Relaxed point defects in CuIn5S8 (F-43m)

Each is one defect in a periodic cell, named by the atoms that it adds and removes. Nearby atoms may have rearranged, and its site needn't be the most stable one. Unless it was free, the lattice is the bulk crystal's, which may come from another functional.

Cu in place of one In atom (Cu5In19S32, charge -2), relaxed in r2SCAN:
56
Lattice="0 10.729 0 -10.729 0 0 0 0 10.729" pbc="T T T"
S -1.25 6.615 1.244
S -4.111 9.476 1.243
S -6.667 1.295 1.303
S -1.403 1.347 1.34
S -3.966 4.018 1.344
S -9.432 4.058 1.302
S -6.71 6.763 1.344
S -9.382 9.325 1.337
In -4.051 1.426 1.431
In -1.32 3.937 1.425
In -9.299 6.674 1.431
In -6.79 9.408 1.424
Cu -8.064 2.673 2.683
In -2.687 8.041 2.691
In -1.309 1.434 3.926
In -4.055 3.928 3.934
In -6.799 6.674 3.933
In -9.293 9.418 3.926
S -9.412 1.316 4.043
S -3.967 1.34 4.021
S -1.404 4.02 4.014
S -9.387 6.763 4.02
S -6.707 9.323 4.014
S -6.668 4.06 4.066
S -4.122 6.606 4.121
S -1.24 9.486 4.108
Cu -5.361 0.015 5.353
Cu -10.718 5.367 5.355
S -1.24 1.253 6.603
S -4.112 4.12 6.615
S -6.608 6.616 6.613
S -9.473 9.486 6.602
In -9.291 1.433 6.668
In -6.79 3.939 6.684
S -1.36 6.732 6.723
S -3.995 9.368 6.725
S -6.706 1.348 6.767
S -9.381 4.019 6.765
In -3.96 6.768 6.765
In -1.395 9.333 6.758
In -2.686 2.67 8.049
In -8.057 8.04 8.05
S -9.385 1.343 9.325
S -6.709 4.018 9.329
In -1.402 6.767 9.323
In -3.96 9.323 9.324
In -6.798 1.427 9.417
In -9.301 3.929 9.415
S -4.002 6.723 9.365
S -1.36 9.367 9.358
S -4.122 1.239 9.483
S -1.25 4.119 9.474
S -9.487 6.607 9.486
S -6.608 9.476 9.474
Cu -10.711 0.006 10.725
Cu -5.359 5.364 10.722

In in place of one S atom (Cu4In21S31, charge +1), loosely relaxed in r2SCAN:
56
Lattice="0 10.729 0 -10.729 0 0 0 0 10.729" pbc="T T T"
Cu -5.457 5.273 0.075
Cu -10.286 0.443 0.433
S -6.562 1.25 1.249
S -9.482 4.171 1.249
S -1.265 6.656 1.208
S -4.071 9.464 1.205
S -4.004 3.977 1.347
S -6.754 6.728 1.347
In -3.919 1.394 1.393
S -1.305 1.452 1.423
In -1.406 4.029 1.407
In -9.338 6.813 1.397
In -6.7 9.326 1.405
S -9.276 9.428 1.43
In -8.077 2.655 2.657
In -2.759 7.969 2.681
In -3.997 3.909 3.925
In -6.823 6.733 3.923
S -1.212 9.518 3.9
S -3.978 1.321 4.001
In -1.39 1.496 4.021
S -1.386 4.055 4.016
S -9.41 6.751 4.002
In -9.231 9.338 4.026
S -6.67 9.344 4.015
S -6.64 4.091 4.1
S -4.181 6.552 4.1
S -9.49 1.239 4.177
Cu -0.007 5.387 5.341
Cu -5.343 10.725 5.344
In -1.581 9.151 6.307
S -4.156 4.031 6.565
S -6.697 6.574 6.561
S -1.271 1.114 6.707
S -6.741 1.32 6.72
In -6.823 3.91 6.739
S -9.413 3.993 6.72
In -4.073 6.656 6.745
S -1.441 6.672 6.656
S -4.058 9.291 6.664
S -9.613 9.458 6.717
In -9.336 1.399 6.826
In -2.698 2.694 8.065
In -8.025 8.027 8.068
In -6.675 1.424 9.314
S -6.729 4.008 9.342
In -9.313 4.061 9.312
S -4.244 6.5 9.311
In -1.673 6.798 9.286
In -3.927 9.073 9.288
S -9.251 1.487 9.438
In -0.777 9.855 9.368
S -4.012 1.132 9.479
S -1.258 4.166 9.458
S -9.598 6.728 9.481
S -6.565 9.478 9.459

In in place of one S atom (Cu4In21S31, charge +3), relaxed in r2SCAN:
56
Lattice="0 10.729 0 -10.729 0 0 0 0 10.729" pbc="T T T"
Cu -5.274 5.439 0.096
S -6.732 1.304 1.304
S -9.422 3.998 1.313
S -1.177 6.644 1.274
S -4.08 9.547 1.278
In -9.304 1.417 1.433
S -1.329 1.386 1.387
In -1.378 4.03 1.421
In -9.268 6.741 1.445
S -9.344 9.403 1.385
In -6.695 9.366 1.423
In -4.003 1.456 1.462
S -3.997 4.033 1.469
S -6.691 6.737 1.471
In -2.666 8.057 2.698
In -7.472 3.46 3.42
S -9.42 1.313 4.003
In -1.373 1.417 4.028
S -4.001 1.461 4.043
In -3.69 4.033 4.039
S -1.204 4.024 4.023
S -9.267 6.713 4.033
In -6.688 7.051 4.038
In -9.308 9.349 4.025
S -6.7 9.539 4.028
S -4.123 6.602 4.15
S -1.218 9.503 4.13
Cu -5.288 0.105 5.427
Cu -10.629 5.429 5.413
S -1.178 1.28 6.636
S -4.117 4.141 6.604
S -6.579 6.601 6.6
S -9.443 9.539 6.634
In -9.264 1.447 6.739
S -6.689 1.464 6.738
S -9.257 4.031 6.714
S -1.322 6.748 6.745
S -3.978 9.4 6.744
In -3.908 6.813 6.813
In -1.385 9.34 6.767
In -6.68 4.033 7.048
In -2.659 2.689 8.072
In -8.024 8.06 8.067
In -9.304 4.024 9.343
In -1.39 6.772 9.335
In -3.955 9.338 9.335
S -9.342 1.386 9.4
In -6.698 1.425 9.368
S -3.984 6.742 9.403
S -1.369 9.356 9.351
S -6.703 4.03 9.541
S -1.21 4.13 9.511
S -9.45 6.635 9.54
S -6.593 9.51 9.508
S -4.084 1.276 9.55
Cu -0.07 10.672 10.631

In in place of one S atom (Cu4In21S31, charge -1), loosely relaxed in r2SCAN:
56
Lattice="0 10.729 0 -10.729 0 0 0 0 10.729" pbc="T T T"
Cu -5.462 5.265 0.092
Cu -10.396 0.331 0.295
S -6.554 1.239 1.239
S -9.49 4.176 1.241
S -1.281 6.65 1.236
S -4.078 9.449 1.232
S -4 3.957 1.344
S -6.774 6.728 1.343
In -3.898 1.362 1.36
In -1.393 4.006 1.407
In -9.369 6.834 1.361
In -6.723 9.335 1.407
S -1.291 1.41 1.474
S -9.318 9.438 1.479
In -8.082 2.647 2.616
In -2.687 8.042 2.721
In -4.003 3.909 3.917
In -6.82 6.724 3.913
S -3.993 1.318 3.981
S -1.397 4.053 3.98
S -9.413 6.736 3.984
S -6.674 9.331 3.98
In -1.39 1.476 4.06
S -6.653 4.076 4.058
S -4.169 6.56 4.057
In -9.249 9.337 4.066
S -1.225 9.505 4.073
S -9.469 1.259 4.167
Cu -5.365 -0.001 5.331
Cu -0.005 5.366 5.334
S -4.2 4.044 6.544
S -6.685 6.531 6.541
In -1.575 9.167 6.576
S -6.729 1.345 6.712
S -1.255 1.335 6.667
In -6.818 3.913 6.729
S -9.387 4.002 6.713
S -1.471 6.543 6.696
In -4.064 6.666 6.714
S -4.193 9.262 6.694
S -9.397 9.475 6.674
In -9.34 1.392 6.832
In -2.662 2.799 8.033
In -7.928 8.066 8.032
In -0.91 9.79 9.243
In -6.648 1.43 9.308
In -9.296 4.088 9.31
S -4.28 6.462 9.304
In -1.708 6.782 9.308
In -3.943 9.036 9.302
S -3.972 1.183 9.446
S -9.244 1.493 9.441
S -6.721 4.004 9.358
S -9.54 6.757 9.447
S -1.24 4.186 9.513
S -6.545 9.493 9.514

In in place of one S atom (Cu4In21S31, charge -3), loosely relaxed in r2SCAN:
56
Lattice="0 10.729 0 -10.729 0 0 0 0 10.729" pbc="T T T"
Cu -10.721 0.01 0.013
S -4.004 4.004 0.936
S -6.726 6.725 0.934
S -1.261 6.672 1.227
S -4.058 9.47 1.228
S -6.614 1.162 1.262
S -1.396 1.395 1.346
S -9.567 4.116 1.263
S -9.335 9.334 1.345
In -4.033 1.44 1.424
In -1.462 4.034 1.429
In -9.29 6.698 1.424
In -6.696 9.267 1.429
In -5.807 4.922 2.727
In -2.598 8.132 2.743
In -7.819 2.91 2.948
In -1.349 1.419 3.919
In -9.309 9.382 3.919
S -3.969 1.105 4.001
S -1.505 3.964 4.018
S -9.626 6.762 4.003
S -6.765 9.224 4.018
S -9.473 1.258 4.111
S -3.975 6.755 4.114
S -1.158 9.572 4.129
In -4.078 3.651 4.472
In -7.081 6.649 4.472
Cu -0.115 5.281 5.353
Cu -5.447 10.614 5.353
In -6.887 3.842 6.157
S -1.251 1.238 6.628
S -9.493 9.479 6.627
S -6.757 1.194 6.74
S -9.536 3.973 6.742
S -1.345 6.746 6.72
In -3.938 6.793 6.705
S -3.983 9.387 6.721
In -9.327 1.403 6.772
In -1.395 9.335 6.764
S -4.052 4.116 6.947
S -6.616 6.679 6.947
In -2.555 2.658 8.173
In -8.073 8.176 8.173
S -6.782 3.947 9.077
In -6.763 1.435 9.33
In -9.295 3.968 9.332
S -3.951 6.777 9.306
In -1.384 6.793 9.311
In -3.937 9.345 9.311
S -9.382 1.35 9.382
S -1.34 9.39 9.355
S -4.08 1.207 9.48
S -1.166 4.154 9.518
S -9.523 6.651 9.481
S -6.577 9.564 9.518
Cu -5.415 5.306 10.242

In in place of one S atom (Cu4In21S31, charge +2, atomic moments summing to 0.7 μB), relaxed in r2SCAN:
56
Lattice="0 10.729 0 -10.729 0 0 0 0 10.729" pbc="T T T"
Cu -5.275 5.449 0.103
S -6.675 1.299 1.311
S -9.425 4.052 1.318
S -1.193 6.639 1.273
S -4.084 9.534 1.275
In -9.302 1.417 1.431
S -1.371 1.386 1.376
In -1.374 4.027 1.417
S -9.342 9.359 1.373
In -6.697 9.366 1.418
In -4.013 1.46 1.465
S -3.993 4.058 1.479
In -9.266 6.721 1.456
S -6.67 6.74 1.478
In -2.682 8.042 2.681
In -7.454 3.431 3.405
In -1.366 1.422 4.016
In -3.687 4.034 4.043
S -1.198 4.038 4.028
In -6.686 7.051 4.042
In -9.306 9.358 4.012
S -6.689 9.539 4.032
S -9.415 1.319 4.057
S -3.991 1.469 4.068
S -9.255 6.73 4.064
S -1.224 9.5 4.115
S -4.12 6.604 4.168
Cu -5.28 0.108 5.437
Cu -10.625 5.445 5.428
S -1.194 1.281 6.626
S -4.12 4.154 6.609
S -6.568 6.603 6.606
S -9.442 9.526 6.623
In -9.262 1.453 6.726
S -6.666 1.468 6.75
S -9.254 4.056 6.731
S -1.326 6.751 6.747
S -3.976 9.399 6.745
In -3.908 6.817 6.824
In -1.381 9.345 6.757
In -6.685 4.034 7.053
In -2.675 2.676 8.053
In -8.042 8.046 8.052
In -1.384 6.77 9.337
In -3.958 9.343 9.337
S -1.377 9.35 9.34
S -9.356 1.37 9.361
In -6.71 1.418 9.373
In -9.31 4.012 9.353
S -3.981 6.744 9.41
S -4.096 1.275 9.523
S -6.698 4.033 9.545
S -1.225 4.127 9.497
S -9.451 6.624 9.52
S -6.598 9.496 9.496
Cu -0.08 10.659 10.627

In in place of one S atom (Cu4In21S31, charge -2, atomic moments summing to 0.7 μB), loosely relaxed in r2SCAN:
56
Lattice="0 10.729 0 -10.729 0 0 0 0 10.729" pbc="T T T"
Cu -10.719 0.009 0.024
S -3.983 3.99 0.996
S -6.739 6.744 0.987
S -6.628 1.171 1.25
S -9.555 4.102 1.25
S -1.252 6.648 1.254
S -4.078 9.476 1.255
In -4.037 1.428 1.416
S -1.409 1.375 1.363
In -1.412 3.996 1.408
In -9.3 6.694 1.417
S -9.352 9.323 1.365
In -6.729 9.313 1.411
In -5.924 4.813 2.59
In -2.622 8.105 2.727
In -7.889 2.834 2.962
In -1.388 1.404 3.937
In -9.325 9.343 3.939
S -4.016 1.272 4.019
S -1.436 3.987 4.005
S -9.462 6.716 4.019
S -6.743 9.285 4.007
S -9.51 1.219 4.116
S -1.196 9.535 4.131
S -3.992 6.735 4.166
In -3.955 3.863 4.406
In -6.875 6.761 4.418
Cu -5.378 10.647 5.347
Cu -0.083 5.354 5.35
In -6.925 3.814 6.121
S -1.266 1.23 6.62
S -9.502 9.465 6.622
S -6.763 1.186 6.722
S -9.549 3.967 6.727
S -1.356 6.744 6.731
S -3.987 9.376 6.731
In -9.341 1.39 6.776
In -3.943 6.789 6.797
In -1.404 9.327 6.776
S -4.101 4.115 6.89
S -6.616 6.636 6.901
In -2.585 2.665 8.14
In -8.069 8.151 8.146
S -6.773 3.955 9.101
In -6.768 1.438 9.309
In -9.292 3.961 9.313
In -1.38 6.793 9.327
In -3.938 9.35 9.327
S -9.386 1.344 9.377
S -3.958 6.771 9.373
S -1.345 9.387 9.371
S -4.09 1.213 9.479
S -1.184 4.148 9.502
S -9.519 6.64 9.48
S -6.582 9.549 9.503
Cu -5.428 5.291 10.326

In in place of one Cu atom (Cu3In21S32, charge +2), relaxed in r2SCAN:
56
Lattice="0 10.729 0 -10.729 0 0 0 0 10.729" pbc="T T T"
S -6.658 1.233 1.225
S -9.496 4.07 1.225
S -1.229 6.656 1.228
S -4.072 9.499 1.228
In -4.072 1.429 1.433
S -1.429 1.42 1.426
S -4.003 4.004 1.358
In -1.427 4.064 1.423
In -9.299 6.656 1.433
S -6.724 6.725 1.358
S -9.308 9.299 1.425
In -6.664 9.302 1.424
In -8.035 2.694 2.703
In -2.704 8.025 2.702
S -4.013 1.353 4.01
In -3.96 3.96 3.959
S -1.36 4.004 4.001
S -9.375 6.715 4.01
In -6.769 6.768 3.96
S -6.725 9.368 4.001
S -9.504 1.225 4.072
In -1.436 1.428 4.066
S -6.604 4.125 4.113
S -4.127 6.601 4.127
In -9.301 9.292 4.066
S -1.23 9.499 4.07
Cu -5.359 0.006 5.358
Cu -10.722 5.369 5.358
S -4.115 4.125 6.602
S -6.603 6.614 6.602
S -1.228 1.234 6.654
In -9.294 1.434 6.654
S -6.718 1.367 6.715
S -9.361 4.01 6.715
S -1.359 6.727 6.723
In -1.424 9.304 6.664
S -4.001 9.369 6.723
S -9.495 9.501 6.654
In -6.758 3.97 6.758
In -3.959 6.768 6.768
In -2.704 2.693 8.033
In -8.035 8.024 8.033
S -9.296 1.432 9.293
In -6.66 1.433 9.292
In -9.296 4.067 9.292
In -1.434 6.66 9.299
In -4.069 9.294 9.298
S -1.427 9.301 9.307
S -6.719 4.01 9.359
S -4.011 6.717 9.374
S -4.076 1.225 9.501
S -1.228 4.071 9.493
S -9.503 6.652 9.501
S -6.657 9.5 9.493
In -10.721 0.007 10.721
Cu -5.359 5.369 10.719

One Cu vacancy (Cu7In40S64, charge -1), relaxed in r2SCAN:
111
Lattice="-10.729 0 10.729 0 10.729 10.729 -10.729 10.729 0" pbc="T T T"
Cu -5.363 5.362 -0.001
S -1.399 1.392 1.399
S -4.025 4.024 1.363
S -6.71 6.71 1.366
S -9.342 9.336 1.386
In -9.307 9.309 3.928
In -12.151 12.153 3.94
S -4.023 1.365 4.02
In -3.957 3.959 3.953
S -1.365 4.023 4.022
S -9.363 6.71 4.016
In -6.77 6.773 3.957
S -6.708 9.364 4.018
S -6.61 4.12 4.118
S -4.115 6.614 4.114
S -11.973 9.485 4.122
S -9.481 11.976 4.117
Cu 0.001 5.362 5.363
Cu -5.363 10.725 5.362
S -4.12 4.121 6.606
S -6.614 6.614 6.611
S -9.485 9.483 6.598
S -11.979 11.977 6.605
S -6.708 1.366 6.707
S -9.365 4.022 6.704
S -12.091 6.723 6.725
S -1.368 6.709 6.709
S -14.738 9.369 6.719
S -4.022 9.364 6.706
S -6.725 12.089 6.724
S -9.372 14.736 6.718
In -6.773 3.96 6.771
In -3.96 6.774 6.768
In -12.14 9.321 6.765
In -9.322 12.138 6.761
In -8.049 8.056 8.045
In -13.412 13.42 8.044
S -9.326 1.394 9.326
In -9.305 3.937 9.303
In -12.134 6.765 9.321
In -14.691 9.321 9.316
In -3.932 9.308 9.304
S -1.389 9.332 9.339
In -6.762 12.137 9.321
In -17.515 12.151 9.306
In -9.318 14.693 9.315
In -12.148 17.521 9.307
S -6.706 4.022 9.363
S -14.733 6.723 9.365
S -4.02 6.709 9.361
S -12.09 9.366 9.366
S -9.364 12.092 9.362
S -6.72 14.735 9.369
S -11.972 4.12 9.486
S -9.478 6.606 9.478
S -17.334 9.484 9.483
S -6.601 9.482 9.483
S -14.848 11.977 9.477
S -4.118 11.975 9.481
S -11.974 14.854 9.482
S -9.48 17.336 9.479
Cu -10.728 10.726 10.728
Cu -16.092 16.089 10.727
S -9.487 4.122 11.969
S -11.979 6.604 11.977
S -14.858 9.483 11.971
S -4.124 9.486 11.969
S -17.339 11.975 11.975
S -6.608 11.977 11.977
S -9.485 14.856 11.97
S -11.978 17.337 11.975
S -6.725 6.723 12.091
In -9.322 6.766 12.133
In -17.527 9.308 12.149
In -6.767 9.321 12.138
S -9.369 9.367 12.088
In -14.695 12.138 12.134
S -12.095 12.094 12.094
In -3.94 12.153 12.15
S -14.739 14.736 12.086
In -12.141 14.694 12.138
In -9.309 17.523 12.146
In -12.155 3.936 12.153
In -13.412 8.055 13.408
In -18.783 13.412 13.402
In -8.048 13.42 13.408
In -13.406 18.789 13.402
S -9.367 6.723 14.731
In -9.318 9.321 14.688
S -6.721 9.368 14.735
S -14.733 12.089 14.731
In -12.135 12.137 14.694
In -14.684 14.685 14.681
S -12.088 14.734 14.735
In -17.499 17.501 14.686
S -9.478 11.977 14.848
S -17.339 14.846 14.847
S -14.843 17.341 14.842
S -11.974 9.481 14.856
Cu -10.727 16.09 16.093
Cu -16.093 21.455 16.093
S -9.486 9.485 17.331
S -11.977 11.975 17.338
S -14.849 14.847 17.336
S -17.344 17.341 17.341
In -12.152 9.308 17.525
In -9.307 12.152 17.514
In -17.505 14.684 17.503
In -14.687 17.502 17.498
In -13.406 13.411 18.78
In -18.783 18.789 18.78
